Relaxed crystal structures

Sc2SiTe (R-3m), relaxed in r2SCAN+rVV10:
{"group": "R-3m", "cell": {"a": 3.98, "c": 20.048}, "sites": [["Sc", "6c", 0, 0, 0.2611], ["Si", "3a", 0, 0, 0], ["Te", "3b", 0, 0, 0.5]]}
